Relaxed structures from a DFT study of these cases:
- the reaction BuPO3H2 → O2P(OH)Bu* + H* (by O-H scission, with the H going to the surface's N; BuPO3H2 = butylphosphonic acid) on bare TiN(100)
- butylphosphonic acid adsorbed on bare TiN(100)

They can include metastable forms and reference structures, such as a clean host or a free molecule. Learned potentials proposed many of the starting structures, and made any amorphous part.

A slab (52 N and 52 Ti atoms), relaxed in r2SCAN+rVV10 with the first 52 atoms held:
104
Lattice="10.77 0 0 0 10.77 0 0 0 30" pbc="T T F"
N 0 0 6
Ti 2.071 0.414 6
N 4.142 0.828 6
Ti 6.213 1.243 6
N 8.285 1.657 6
Ti 10.356 2.071 6
N 1.657 2.485 6
Ti 3.728 2.9 6
N 5.799 3.314 6
Ti 7.87 3.728 6
N 9.941 4.142 6
Ti 1.243 4.557 6
N 3.314 4.971 6
Ti 5.385 5.385 6
N 7.456 5.799 6
Ti 9.527 6.213 6
N 0.828 6.628 6
Ti 2.9 7.042 6
N 4.971 7.456 6
Ti 7.042 7.87 6
N 9.113 8.285 6
Ti 0.414 8.699 6
N 2.485 9.113 6
Ti 4.557 9.527 6
N 6.628 9.941 6
Ti 8.699 10.356 6
Ti 0 0 8.112
N 2.071 0.414 8.112
Ti 4.142 0.828 8.112
N 6.213 1.243 8.112
Ti 8.285 1.657 8.112
N 10.356 2.071 8.112
Ti 1.657 2.485 8.112
N 3.728 2.9 8.112
Ti 5.799 3.314 8.112
N 7.87 3.728 8.112
Ti 9.941 4.142 8.112
N 1.243 4.557 8.112
Ti 3.314 4.971 8.112
N 5.385 5.385 8.112
Ti 7.456 5.799 8.112
N 9.527 6.213 8.112
Ti 0.828 6.628 8.112
N 2.9 7.042 8.112
Ti 4.971 7.456 8.112
N 7.042 7.87 8.112
Ti 9.113 8.285 8.112
N 0.414 8.699 8.112
Ti 2.485 9.113 8.112
N 4.557 9.527 8.112
Ti 6.628 9.941 8.112
N 8.699 10.356 8.112
N 0 -0.001 10.241
Ti 2.071 0.415 10.227
N 4.142 0.828 10.242
Ti 6.213 1.242 10.228
N 8.284 1.658 10.241
Ti 10.355 2.07 10.228
N 1.657 2.485 10.242
Ti 3.728 2.899 10.228
N 5.799 3.314 10.242
Ti 7.87 3.729 10.227
N 9.942 4.142 10.241
Ti 1.244 4.556 10.227
N 3.315 4.97 10.241
Ti 5.386 5.385 10.228
N 7.457 5.799 10.242
Ti 9.527 6.213 10.227
N 0.828 6.627 10.242
Ti 2.899 7.041 10.228
N 4.971 7.456 10.241
Ti 7.042 7.87 10.227
N 9.113 8.285 10.242
Ti 0.415 8.698 10.227
N 2.486 9.113 10.242
Ti 4.557 9.527 10.227
N 6.628 9.941 10.242
Ti 8.699 10.356 10.227
Ti 4.143 0.828 12.238
Ti 8.285 1.658 12.237
Ti 1.657 2.484 12.237
Ti 5.799 3.314 12.237
Ti 9.942 4.143 12.237
Ti 3.314 4.971 12.238
Ti 7.456 5.799 12.238
Ti 0.828 6.628 12.237
Ti 4.971 7.456 12.238
Ti 9.113 8.283 12.237
Ti 2.486 9.113 12.237
Ti 6.628 9.942 12.237
Ti 0 10.768 12.237
N 2.071 0.414 12.392
N 6.214 1.242 12.393
N 10.356 2.071 12.392
N 3.728 2.899 12.392
N 7.87 3.728 12.392
N 1.243 4.556 12.391
N 5.385 5.385 12.392
N 9.527 6.213 12.392
N 2.9 7.042 12.392
N 7.042 7.87 12.392
N 0.414 8.699 12.392
N 4.557 9.527 12.392
N 8.699 10.356 12.391

A slab (4 C, 11 H, 52 N, 3 O, 1 P and 52 Ti atoms), relaxed in r2SCAN+rVV10 with the first 52 atoms held:
123
Lattice="10.77 0 0 0 10.77 0 0 0 30" pbc="T T F"
N 0 0 6
Ti 2.071 0.414 6
N 4.142 0.828 6
Ti 6.214 1.243 6
N 8.285 1.657 6
Ti 10.356 2.071 6
N 1.657 2.485 6
Ti 3.728 2.9 6
N 5.799 3.314 6
Ti 7.87 3.728 6
N 9.942 4.142 6
Ti 1.243 4.557 6
N 3.314 4.971 6
Ti 5.385 5.385 6
N 7.456 5.799 6
Ti 9.527 6.214 6
N 0.828 6.628 6
Ti 2.9 7.042 6
N 4.971 7.456 6
Ti 7.042 7.87 6
N 9.113 8.285 6
Ti 0.414 8.699 6
N 2.485 9.113 6
Ti 4.557 9.527 6
N 6.628 9.942 6
Ti 8.699 10.356 6
Ti 0 0 8.112
N 2.071 0.414 8.112
Ti 4.142 0.828 8.112
N 6.214 1.243 8.112
Ti 8.285 1.657 8.112
N 10.356 2.071 8.112
Ti 1.657 2.485 8.112
N 3.728 2.9 8.112
Ti 5.799 3.314 8.112
N 7.87 3.728 8.112
Ti 9.942 4.142 8.112
N 1.243 4.557 8.112
Ti 3.314 4.971 8.112
N 5.385 5.385 8.112
Ti 7.456 5.799 8.112
N 9.527 6.214 8.112
Ti 0.828 6.628 8.112
N 2.9 7.042 8.112
Ti 4.971 7.456 8.112
N 7.042 7.87 8.112
Ti 9.113 8.285 8.112
N 0.414 8.699 8.112
Ti 2.485 9.113 8.112
N 4.557 9.527 8.112
Ti 6.628 9.942 8.112
N 8.699 10.356 8.112
Ti 2.055 0.389 10.238
N 4.14 0.827 10.236
Ti 6.219 1.243 10.213
N 8.287 1.656 10.238
Ti 10.358 2.056 10.226
N 1.659 2.483 10.237
Ti 3.733 2.898 10.217
N 5.8 3.312 10.233
Ti 7.868 3.727 10.219
N 9.941 4.138 10.234
Ti 1.242 4.564 10.226
N 3.313 4.974 10.236
Ti 5.384 5.381 10.217
N 7.455 5.798 10.235
Ti 9.528 6.218 10.228
N 0.826 6.632 10.235
Ti 2.889 7.062 10.234
N 4.969 7.455 10.238
Ti 7.041 7.871 10.225
N 9.114 8.286 10.235
Ti 0.421 8.709 10.217
Ti 4.537 9.524 10.222
N 6.628 9.942 10.235
Ti 8.727 10.359 10.233
N 2.482 9.112 10.273
N 0.002 10.769 10.275
Ti 4.16 0.85 12.22
Ti 8.264 1.655 12.234
Ti 1.669 2.522 12.224
Ti 5.8 3.315 12.231
Ti 9.929 4.119 12.231
Ti 3.334 4.966 12.23
Ti 7.452 5.779 12.231
Ti 0.84 6.519 12.222
Ti 4.992 7.443 12.235
Ti 9.002 8.268 12.216
Ti 6.606 9.951 12.225
N 2.09 0.445 12.344
Ti 10.756 0.121 12.373
N 6.216 1.248 12.385
N 10.351 2.087 12.395
N 3.737 2.902 12.398
N 7.865 3.728 12.388
N 1.248 4.547 12.406
N 5.386 5.379 12.387
N 9.521 6.21 12.383
N 2.903 7.028 12.373
N 7.03 7.863 12.403
N 0.386 8.645 12.415
Ti 2.605 9.123 12.373
N 4.575 9.535 12.387
N 8.687 10.351 12.371
H 0.374 8.732 13.432
O 2.339 9.239 14.438
O 0.17 10.594 14.45
H 2.576 1.198 14.949
H 1.157 7.164 14.992
H 9.698 5.971 15.235
P 1.422 10.177 15.203
H 0.286 4.87 15.48
O 2.231 0.695 15.702
C 10.549 5.749 15.886
H 9.96 8.464 15.881
C 0.722 6.942 15.974
C 0.026 8.183 16.533
H 1.58 6.695 16.609
C 0.933 9.405 16.746
H 10.157 5.483 16.871
H 1.84 9.131 17.292
H 0.413 10.167 17.331
H 10.348 7.921 17.497

A slab (4 C, 11 H, 52 N, 3 O, 1 P and 52 Ti atoms), relaxed in r2SCAN+rVV10 with the first 52 atoms held:
123
Lattice="10.77 0 0 0 10.77 0 0 0 30" pbc="T T F"
N 0 0 6
Ti 2.071 0.414 6
N 4.142 0.828 6
Ti 6.214 1.243 6
N 8.285 1.657 6
Ti 10.356 2.071 6
N 1.657 2.485 6
Ti 3.728 2.9 6
N 5.799 3.314 6
Ti 7.87 3.728 6
N 9.942 4.142 6
Ti 1.243 4.557 6
N 3.314 4.971 6
Ti 5.385 5.385 6
N 7.456 5.799 6
Ti 9.527 6.214 6
N 0.828 6.628 6
Ti 2.9 7.042 6
N 4.971 7.456 6
Ti 7.042 7.87 6
N 9.113 8.285 6
Ti 0.414 8.699 6
N 2.485 9.113 6
Ti 4.557 9.527 6
N 6.628 9.942 6
Ti 8.699 10.356 6
Ti 0 0 8.112
N 2.071 0.414 8.112
Ti 4.142 0.828 8.112
N 6.214 1.243 8.112
Ti 8.285 1.657 8.112
N 10.356 2.071 8.112
Ti 1.657 2.485 8.112
N 3.728 2.9 8.112
Ti 5.799 3.314 8.112
N 7.87 3.728 8.112
Ti 9.942 4.142 8.112
N 1.243 4.557 8.112
Ti 3.314 4.971 8.112
N 5.385 5.385 8.112
Ti 7.456 5.799 8.112
N 9.527 6.214 8.112
Ti 0.828 6.628 8.112
N 2.9 7.042 8.112
Ti 4.971 7.456 8.112
N 7.042 7.87 8.112
Ti 9.113 8.285 8.112
N 0.414 8.699 8.112
Ti 2.485 9.113 8.112
N 4.557 9.527 8.112
Ti 6.628 9.942 8.112
N 8.699 10.356 8.112
N 0.001 0.004 10.234
Ti 2.073 0.415 10.216
N 4.142 0.83 10.233
Ti 6.211 1.246 10.216
N 8.283 1.661 10.231
Ti 10.351 2.089 10.23
N 1.656 2.487 10.238
Ti 3.724 2.899 10.214
N 5.802 3.316 10.232
Ti 7.886 3.755 10.235
Ti 1.216 4.555 10.233
N 3.314 4.97 10.236
Ti 5.405 5.389 10.228
Ti 9.518 6.201 10.22
N 0.827 6.625 10.238
Ti 2.899 7.04 10.227
N 4.972 7.457 10.24
Ti 7.052 7.85 10.233
N 9.116 8.28 10.238
Ti 0.414 8.691 10.227
N 2.487 9.114 10.235
Ti 4.558 9.53 10.218
N 6.629 9.938 10.235
Ti 8.7 10.351 10.226
N 9.94 4.144 10.273
N 7.459 5.802 10.275
Ti 0.015 0.023 12.226
Ti 4.141 0.828 12.229
Ti 8.272 1.622 12.225
Ti 1.679 2.486 12.234
Ti 5.786 3.29 12.218
Ti 3.338 4.961 12.227
Ti 0.934 6.641 12.221
Ti 4.95 7.47 12.238
Ti 9.103 8.391 12.22
Ti 2.49 9.132 12.231
Ti 6.61 9.945 12.228
N 7.854 3.705 12.322
N 2.078 0.414 12.386
N 6.206 1.241 12.382
N 10.364 2.053 12.39
N 3.726 2.892 12.386
Ti 9.957 4.023 12.371
N 1.254 4.558 12.377
N 5.368 5.377 12.395
Ti 7.334 5.788 12.376
N 9.562 6.259 12.445
N 2.91 7.049 12.404
N 7.04 7.883 12.375
N 0.42 8.704 12.389
N 4.556 9.534 12.39
N 8.694 10.364 12.397
H 9.495 6.21 13.465
O 9.716 4.198 14.47
O 7.617 5.668 14.476
H 8.693 1.647 14.712
H 6.593 3.088 14.723
H 6.435 0.599 15.054
H 8.514 9.922 15.058
P 8.411 4.571 15.156
C 7.353 3.151 15.509
C 8.098 1.824 15.623
C 7.169 0.64 15.869
C 7.923 10.089 15.964
H 7.244 9.241 16.078
H 8.845 1.887 16.423
H 6.822 3.379 16.438
O 8.798 5.041 16.642
H 9.726 5.296 16.687
H 6.598 0.814 16.787
H 8.608 10.087 16.814

A slab (4 C, 11 H, 52 N, 3 O, 1 P and 52 Ti atoms), relaxed in r2SCAN+rVV10 with the first 52 atoms held:
123
Lattice="10.77 0 0 0 10.77 0 0 0 30" pbc="T T F"
N 0 0 6
Ti 2.071 0.414 6
N 4.142 0.828 6
Ti 6.214 1.243 6
N 8.285 1.657 6
Ti 10.356 2.071 6
N 1.657 2.485 6
Ti 3.728 2.9 6
N 5.799 3.314 6
Ti 7.87 3.728 6
N 9.942 4.142 6
Ti 1.243 4.557 6
N 3.314 4.971 6
Ti 5.385 5.385 6
N 7.456 5.799 6
Ti 9.527 6.214 6
N 0.828 6.628 6
Ti 2.9 7.042 6
N 4.971 7.456 6
Ti 7.042 7.87 6
N 9.113 8.285 6
Ti 0.414 8.699 6
N 2.485 9.113 6
Ti 4.557 9.527 6
N 6.628 9.942 6
Ti 8.699 10.356 6
Ti 0 0 8.112
N 2.071 0.414 8.112
Ti 4.142 0.828 8.112
N 6.214 1.243 8.112
Ti 8.285 1.657 8.112
N 10.356 2.071 8.112
Ti 1.657 2.485 8.112
N 3.728 2.9 8.112
Ti 5.799 3.314 8.112
N 7.87 3.728 8.112
Ti 9.942 4.142 8.112
N 1.243 4.557 8.112
Ti 3.314 4.971 8.112
N 5.385 5.385 8.112
Ti 7.456 5.799 8.112
N 9.527 6.214 8.112
Ti 0.828 6.628 8.112
N 2.9 7.042 8.112
Ti 4.971 7.456 8.112
N 7.042 7.87 8.112
Ti 9.113 8.285 8.112
N 0.414 8.699 8.112
Ti 2.485 9.113 8.112
N 4.557 9.527 8.112
Ti 6.628 9.942 8.112
N 8.699 10.356 8.112
N 0.001 0.004 10.234
Ti 2.073 0.416 10.216
N 4.143 0.83 10.233
Ti 6.212 1.246 10.217
N 8.283 1.661 10.231
Ti 10.352 2.089 10.23
N 1.655 2.487 10.238
Ti 3.724 2.899 10.214
N 5.802 3.316 10.232
Ti 7.886 3.755 10.236
Ti 1.217 4.555 10.233
N 3.314 4.97 10.236
Ti 5.405 5.389 10.228
Ti 9.519 6.2 10.22
N 0.827 6.625 10.238
Ti 2.9 7.04 10.227
N 4.972 7.457 10.24
Ti 7.051 7.85 10.233
N 9.115 8.28 10.238
Ti 0.414 8.691 10.227
N 2.487 9.114 10.235
Ti 4.558 9.53 10.218
N 6.628 9.938 10.235
Ti 8.699 10.352 10.226
N 9.94 4.144 10.272
N 7.459 5.802 10.275
Ti 0.014 0.023 12.227
Ti 4.141 0.828 12.229
Ti 8.272 1.622 12.225
Ti 1.679 2.486 12.234
Ti 5.786 3.29 12.218
Ti 3.338 4.961 12.227
Ti 0.934 6.641 12.221
Ti 4.95 7.47 12.238
Ti 9.102 8.391 12.221
Ti 2.49 9.132 12.231
Ti 6.61 9.945 12.228
N 7.854 3.705 12.323
N 2.078 0.414 12.386
N 6.206 1.242 12.382
N 10.364 2.053 12.391
N 3.726 2.893 12.386
Ti 9.957 4.023 12.37
N 1.254 4.559 12.377
N 5.368 5.377 12.396
Ti 7.335 5.789 12.375
N 9.561 6.26 12.443
N 2.91 7.049 12.404
N 7.04 7.884 12.376
N 0.42 8.704 12.389
N 4.556 9.534 12.389
N 8.694 10.365 12.396
H 9.495 6.203 13.462
O 9.726 4.207 14.466
O 7.621 5.664 14.48
H 8.734 1.657 14.704
H 6.615 3.073 14.734
H 6.502 0.565 15.05
H 8.602 9.922 15.066
P 8.422 4.57 15.159
C 7.38 3.14 15.515
C 8.142 1.821 15.619
C 7.232 0.623 15.867
C 8.009 10.087 15.971
H 7.346 9.229 16.096
H 8.893 1.892 16.414
H 6.853 3.359 16.449
O 8.807 5.033 16.647
H 9.703 5.385 16.677
H 6.655 0.792 16.782
H 8.697 10.107 16.821

A slab (4 C, 11 H, 52 N, 3 O, 1 P and 52 Ti atoms), relaxed in r2SCAN+rVV10 with the first 52 atoms held:
123
Lattice="10.77 0 0 0 10.77 0 0 0 30" pbc="T T F"
N 0 0 6
Ti 2.071 0.414 6
N 4.142 0.828 6
Ti 6.214 1.243 6
N 8.285 1.657 6
Ti 10.356 2.071 6
N 1.657 2.485 6
Ti 3.728 2.9 6
N 5.799 3.314 6
Ti 7.87 3.728 6
N 9.942 4.142 6
Ti 1.243 4.557 6
N 3.314 4.971 6
Ti 5.385 5.385 6
N 7.456 5.799 6
Ti 9.527 6.214 6
N 0.828 6.628 6
Ti 2.9 7.042 6
N 4.971 7.456 6
Ti 7.042 7.87 6
N 9.113 8.285 6
Ti 0.414 8.699 6
N 2.485 9.113 6
Ti 4.557 9.527 6
N 6.628 9.942 6
Ti 8.699 10.356 6
Ti 0 0 8.112
N 2.071 0.414 8.112
Ti 4.142 0.828 8.112
N 6.214 1.243 8.112
Ti 8.285 1.657 8.112
N 10.356 2.071 8.112
Ti 1.657 2.485 8.112
N 3.728 2.9 8.112
Ti 5.799 3.314 8.112
N 7.87 3.728 8.112
Ti 9.942 4.142 8.112
N 1.243 4.557 8.112
Ti 3.314 4.971 8.112
N 5.385 5.385 8.112
Ti 7.456 5.799 8.112
N 9.527 6.214 8.112
Ti 0.828 6.628 8.112
N 2.9 7.042 8.112
Ti 4.971 7.456 8.112
N 7.042 7.87 8.112
Ti 9.113 8.285 8.112
N 0.414 8.699 8.112
Ti 2.485 9.113 8.112
N 4.557 9.527 8.112
Ti 6.628 9.942 8.112
N 8.699 10.356 8.112
Ti 2.056 0.388 10.236
N 4.14 0.826 10.232
Ti 6.217 1.243 10.215
N 8.286 1.655 10.238
Ti 10.36 2.053 10.23
N 1.659 2.481 10.232
Ti 3.73 2.897 10.217
N 5.799 3.312 10.234
Ti 7.868 3.727 10.216
N 9.941 4.138 10.234
Ti 1.242 4.56 10.226
N 3.313 4.974 10.235
Ti 5.384 5.381 10.218
N 7.455 5.798 10.235
Ti 9.527 6.221 10.226
N 0.826 6.631 10.236
Ti 2.89 7.062 10.232
N 4.97 7.455 10.239
Ti 7.042 7.872 10.227
N 9.114 8.287 10.237
Ti 0.423 8.711 10.22
Ti 4.537 9.523 10.228
N 6.628 9.942 10.236
Ti 8.725 10.357 10.233
N 2.483 9.11 10.275
N 0.002 10.768 10.273
Ti 4.156 0.852 12.219
Ti 8.263 1.656 12.234
Ti 1.67 2.52 12.226
Ti 5.801 3.314 12.229
Ti 9.928 4.119 12.226
Ti 3.333 4.968 12.229
Ti 7.452 5.78 12.231
Ti 0.838 6.521 12.218
Ti 4.992 7.442 12.237
Ti 9.008 8.272 12.22
Ti 6.604 9.951 12.228
N 2.088 0.437 12.325
Ti 10.755 0.119 12.372
N 6.215 1.249 12.388
N 10.348 2.089 12.391
N 3.736 2.901 12.384
N 7.864 3.728 12.387
N 1.247 4.548 12.397
N 5.386 5.378 12.39
N 9.522 6.209 12.388
N 2.901 7.029 12.373
N 7.031 7.863 12.404
N 0.378 8.652 12.441
Ti 2.608 9.121 12.375
N 4.573 9.535 12.396
N 8.687 10.353 12.377
H 0.457 8.696 13.46
O 2.31 9.228 14.476
O 0.219 10.71 14.468
H 1.283 2.479 14.698
H 3.362 1.004 14.772
H 1.5 4.974 15.025
H 3.55 3.489 15.092
P 1.515 10.322 15.161
C 2.58 0.96 15.537
C 1.852 2.299 15.625
C 2.793 3.468 15.886
C 2.062 4.803 15.948
H 2.751 5.639 16.08
H 1.084 2.252 16.405
H 3.083 0.731 16.481
O 1.111 9.839 16.638
H 0.189 9.565 16.664
H 3.334 3.292 16.823
H 1.35 4.823 16.777

A slab (4 C, 11 H, 52 N, 3 O, 1 P and 52 Ti atoms), relaxed in r2SCAN+rVV10 with the first 52 atoms held:
123
Lattice="10.77 0 0 0 10.77 0 0 0 30" pbc="T T F"
N 0 0 6
Ti 2.071 0.414 6
N 4.142 0.828 6
Ti 6.214 1.243 6
N 8.285 1.657 6
Ti 10.356 2.071 6
N 1.657 2.485 6
Ti 3.728 2.9 6
N 5.799 3.314 6
Ti 7.87 3.728 6
N 9.942 4.142 6
Ti 1.243 4.557 6
N 3.314 4.971 6
Ti 5.385 5.385 6
N 7.456 5.799 6
Ti 9.527 6.214 6
N 0.828 6.628 6
Ti 2.9 7.042 6
N 4.971 7.456 6
Ti 7.042 7.87 6
N 9.113 8.285 6
Ti 0.414 8.699 6
N 2.485 9.113 6
Ti 4.557 9.527 6
N 6.628 9.942 6
Ti 8.699 10.356 6
Ti 0 0 8.112
N 2.071 0.414 8.112
Ti 4.142 0.828 8.112
N 6.214 1.243 8.112
Ti 8.285 1.657 8.112
N 10.356 2.071 8.112
Ti 1.657 2.485 8.112
N 3.728 2.9 8.112
Ti 5.799 3.314 8.112
N 7.87 3.728 8.112
Ti 9.942 4.142 8.112
N 1.243 4.557 8.112
Ti 3.314 4.971 8.112
N 5.385 5.385 8.112
Ti 7.456 5.799 8.112
N 9.527 6.214 8.112
Ti 0.828 6.628 8.112
N 2.9 7.042 8.112
Ti 4.971 7.456 8.112
N 7.042 7.87 8.112
Ti 9.113 8.285 8.112
N 0.414 8.699 8.112
Ti 2.485 9.113 8.112
N 4.557 9.527 8.112
Ti 6.628 9.942 8.112
N 8.699 10.356 8.112
Ti 2.046 0.433 10.238
N 4.14 0.827 10.239
Ti 6.219 1.244 10.226
N 8.29 1.661 10.242
Ti 10.36 2.071 10.187
Ti 3.711 2.896 10.229
N 5.799 3.315 10.234
Ti 7.895 3.727 10.235
Ti 1.23 4.525 10.237
N 3.311 4.968 10.237
Ti 5.389 5.387 10.21
N 7.457 5.799 10.235
Ti 9.53 6.196 10.224
N 0.829 6.626 10.234
Ti 2.903 7.038 10.211
N 4.971 7.456 10.23
Ti 7.039 7.871 10.212
N 9.112 8.282 10.235
Ti 0.41 8.718 10.223
N 2.483 9.117 10.233
Ti 4.555 9.525 10.211
N 6.632 9.942 10.233
Ti 8.717 10.371 10.233
N 10.767 0.01 10.257
N 1.651 2.482 10.288
N 9.945 4.132 10.257
Ti 4.177 0.807 12.231
Ti 8.161 1.641 12.236
Ti 5.773 3.328 12.226
Ti 3.325 5.004 12.227
Ti 7.43 5.805 12.228
Ti 0.844 6.659 12.218
Ti 4.973 7.458 12.225
Ti 9.098 8.255 12.228
Ti 2.512 9.103 12.218
Ti 6.624 9.918 12.225
N 2.098 0.401 12.341
Ti 9.9 4.271 12.326
N 1.263 4.577 12.339
Ti 10.763 10.63 12.325
N 6.206 1.235 12.404
Ti 1.819 2.508 12.38
N 3.75 2.908 12.413
N 7.852 3.732 12.374
N 5.385 5.395 12.383
N 9.519 6.232 12.397
N 2.909 7.044 12.383
N 7.034 7.869 12.382
N 0.423 8.679 12.397
N 4.559 9.518 12.385
N 8.682 10.345 12.374
N 10.279 2.055 12.619
P 10.585 2.115 14.248
O 0.119 0.298 14.387
O 10.17 3.911 14.387
O 1.31 2.413 14.489
H 1.064 0.244 14.578
H 0.251 4.321 14.587
H 8.41 2.595 15.138
H 8.767 0.835 15.151
C 9.162 1.833 15.361
C 9.569 1.928 16.833
H 10.356 1.195 17.04
H 9.997 2.917 17.026
H 7.601 2.415 17.541
H 7.965 0.7 17.562
C 8.389 1.689 17.768
C 8.781 1.79 19.235
H 9.55 1.057 19.487
H 9.18 2.78 19.466
H 7.926 1.615 19.89

A slab (4 C, 11 H, 52 N, 3 O, 1 P and 52 Ti atoms), relaxed in r2SCAN+rVV10 with the first 52 atoms held:
123
Lattice="10.77 0 0 0 10.77 0 0 0 30" pbc="T T F"
N 0 0 6
Ti 2.071 0.414 6
N 4.142 0.828 6
Ti 6.214 1.243 6
N 8.285 1.657 6
Ti 10.356 2.071 6
N 1.657 2.485 6
Ti 3.728 2.9 6
N 5.799 3.314 6
Ti 7.87 3.728 6
N 9.942 4.142 6
Ti 1.243 4.557 6
N 3.314 4.971 6
Ti 5.385 5.385 6
N 7.456 5.799 6
Ti 9.527 6.214 6
N 0.828 6.628 6
Ti 2.9 7.042 6
N 4.971 7.456 6
Ti 7.042 7.87 6
N 9.113 8.285 6
Ti 0.414 8.699 6
N 2.485 9.113 6
Ti 4.557 9.527 6
N 6.628 9.942 6
Ti 8.699 10.356 6
Ti 0 0 8.112
N 2.071 0.414 8.112
Ti 4.142 0.828 8.112
N 6.214 1.243 8.112
Ti 8.285 1.657 8.112
N 10.356 2.071 8.112
Ti 1.657 2.485 8.112
N 3.728 2.9 8.112
Ti 5.799 3.314 8.112
N 7.87 3.728 8.112
Ti 9.942 4.142 8.112
N 1.243 4.557 8.112
Ti 3.314 4.971 8.112
N 5.385 5.385 8.112
Ti 7.456 5.799 8.112
N 9.527 6.214 8.112
Ti 0.828 6.628 8.112
N 2.9 7.042 8.112
Ti 4.971 7.456 8.112
N 7.042 7.87 8.112
Ti 9.113 8.285 8.112
N 0.414 8.699 8.112
Ti 2.485 9.113 8.112
N 4.557 9.527 8.112
Ti 6.628 9.942 8.112
N 8.699 10.356 8.112
Ti 2.053 0.409 10.23
N 4.139 0.829 10.233
Ti 6.222 1.243 10.227
N 8.288 1.655 10.238
Ti 10.358 2.045 10.233
N 1.656 2.484 10.238
Ti 3.727 2.902 10.216
N 5.799 3.315 10.235
Ti 7.872 3.728 10.227
N 9.943 4.143 10.236
Ti 1.243 4.553 10.214
N 3.312 4.971 10.233
Ti 5.382 5.386 10.218
N 7.455 5.801 10.239
Ti 9.523 6.234 10.228
N 0.827 6.631 10.232
Ti 2.897 7.04 10.217
N 4.975 7.457 10.235
Ti 7.063 7.88 10.233
Ti 0.388 8.715 10.236
N 2.482 9.111 10.231
Ti 4.56 9.528 10.226
N 6.632 9.944 10.237
Ti 8.712 10.347 10.22
N 9.111 8.287 10.275
N 10.768 10.768 10.273
Ti 4.12 0.843 12.226
Ti 8.272 1.763 12.222
Ti 1.657 2.507 12.234
Ti 5.78 3.318 12.231
Ti 9.952 4.166 12.227
Ti 3.314 4.97 12.229
Ti 7.442 5.778 12.238
Ti 0.852 6.615 12.218
Ti 4.968 7.438 12.228
Ti 2.521 9.1 12.225
Ti 6.522 9.931 12.22
N 0.438 8.682 12.322
Ti 0.12 0.016 12.372
N 2.09 0.422 12.391
N 6.209 1.249 12.389
N 10.354 2.082 12.378
N 3.728 2.906 12.386
N 7.863 3.739 12.404
N 1.25 4.555 12.387
N 5.379 5.384 12.39
N 9.536 6.197 12.395
N 2.901 7.034 12.382
N 7.029 7.869 12.374
Ti 9.123 8.163 12.375
N 4.548 9.523 12.397
N 8.653 10.39 12.443
H 8.701 10.322 13.463
O 9.239 8.449 14.476
O 10.715 10.545 14.47
H 1.039 7.419 14.729
H 2.491 9.509 14.717
H 4.984 9.307 15.047
H 3.522 7.242 15.069
P 10.335 9.243 15.157
C 0.98 8.18 15.515
C 2.311 8.918 15.63
C 3.489 7.983 15.878
C 4.816 8.727 15.96
H 5.659 8.043 16.079
H 0.748 7.65 16.444
H 2.251 9.667 16.427
O 9.858 9.638 16.639
H 9.636 10.574 16.684
H 3.315 7.42 16.802
H 4.828 9.422 16.803

A slab (4 C, 11 H, 52 N, 3 O, 1 P and 52 Ti atoms), relaxed in r2SCAN+rVV10 with the first 52 atoms held:
123
Lattice="10.77 0 0 0 10.77 0 0 0 30" pbc="T T F"
N 0 0 6
Ti 2.071 0.414 6
N 4.142 0.828 6
Ti 6.214 1.243 6
N 8.285 1.657 6
Ti 10.356 2.071 6
N 1.657 2.485 6
Ti 3.728 2.9 6
N 5.799 3.314 6
Ti 7.87 3.728 6
N 9.942 4.142 6
Ti 1.243 4.557 6
N 3.314 4.971 6
Ti 5.385 5.385 6
N 7.456 5.799 6
Ti 9.527 6.214 6
N 0.828 6.628 6
Ti 2.9 7.042 6
N 4.971 7.456 6
Ti 7.042 7.87 6
N 9.113 8.285 6
Ti 0.414 8.699 6
N 2.485 9.113 6
Ti 4.557 9.527 6
N 6.628 9.942 6
Ti 8.699 10.356 6
Ti 0 0 8.112
N 2.071 0.414 8.112
Ti 4.142 0.828 8.112
N 6.214 1.243 8.112
Ti 8.285 1.657 8.112
N 10.356 2.071 8.112
Ti 1.657 2.485 8.112
N 3.728 2.9 8.112
Ti 5.799 3.314 8.112
N 7.87 3.728 8.112
Ti 9.942 4.142 8.112
N 1.243 4.557 8.112
Ti 3.314 4.971 8.112
N 5.385 5.385 8.112
Ti 7.456 5.799 8.112
N 9.527 6.214 8.112
Ti 0.828 6.628 8.112
N 2.9 7.042 8.112
Ti 4.971 7.456 8.112
N 7.042 7.87 8.112
Ti 9.113 8.285 8.112
N 0.414 8.699 8.112
Ti 2.485 9.113 8.112
N 4.557 9.527 8.112
Ti 6.628 9.942 8.112
N 8.699 10.356 8.112
Ti 2.071 0.414 10.226
N 4.144 0.83 10.238
Ti 6.223 1.221 10.233
N 8.288 1.654 10.236
Ti 10.356 2.064 10.227
N 1.658 2.486 10.235
Ti 3.729 2.904 10.217
N 5.8 3.31 10.236
Ti 7.871 3.722 10.224
N 9.943 4.146 10.234
Ti 1.246 4.558 10.218
N 3.314 4.972 10.233
Ti 5.38 5.387 10.218
N 7.454 5.802 10.235
Ti 9.525 6.23 10.224
N 0.827 6.629 10.237
Ti 2.894 7.041 10.213
N 4.973 7.458 10.235
Ti 7.057 7.896 10.242
Ti 0.386 8.697 10.233
N 2.485 9.113 10.236
Ti 4.576 9.531 10.223
Ti 8.691 10.345 10.215
N 10.769 10.768 10.238
N 9.111 8.287 10.275
N 6.63 9.943 10.275
Ti 0.108 0.015 12.22
Ti 4.121 0.842 12.235
Ti 8.275 1.766 12.219
Ti 1.661 2.505 12.231
Ti 5.78 3.317 12.229
Ti 9.956 4.165 12.228
Ti 3.313 4.97 12.231
Ti 7.448 5.76 12.22
Ti 0.85 6.628 12.234
Ti 4.949 7.435 12.218
Ti 2.506 9.105 12.226
N 7.021 7.841 12.348
N 2.083 0.422 12.403
N 6.211 1.257 12.371
N 10.362 2.076 12.388
N 3.727 2.906 12.387
N 7.867 3.736 12.403
N 1.249 4.557 12.387
N 5.378 5.384 12.399
N 9.533 6.196 12.389
N 2.897 7.036 12.384
Ti 9.134 8.168 12.377
N 0.426 8.702 12.373
N 4.54 9.519 12.39
Ti 6.507 9.932 12.377
N 8.734 10.406 12.42
H 8.688 10.354 13.44
O 8.94 8.415 14.448
O 6.818 9.838 14.446
H 6.502 7.069 14.664
P 7.655 8.794 15.169
O 6.781 7.493 15.491
H 8.374 0.665 16.121
H 9.832 10.452 16.12
C 8.923 10.676 16.691
C 8.07 9.41 16.796
H 8.604 8.621 17.333
H 7.138 9.609 17.333
H 0.312 1.531 17.382
H 9.62 2.516 17.38
C 10.156 1.736 17.925
C 9.307 0.479 18.049
H 8.397 0.698 18.617
H 9.849 10.488 18.62
H 10.424 2.138 18.903
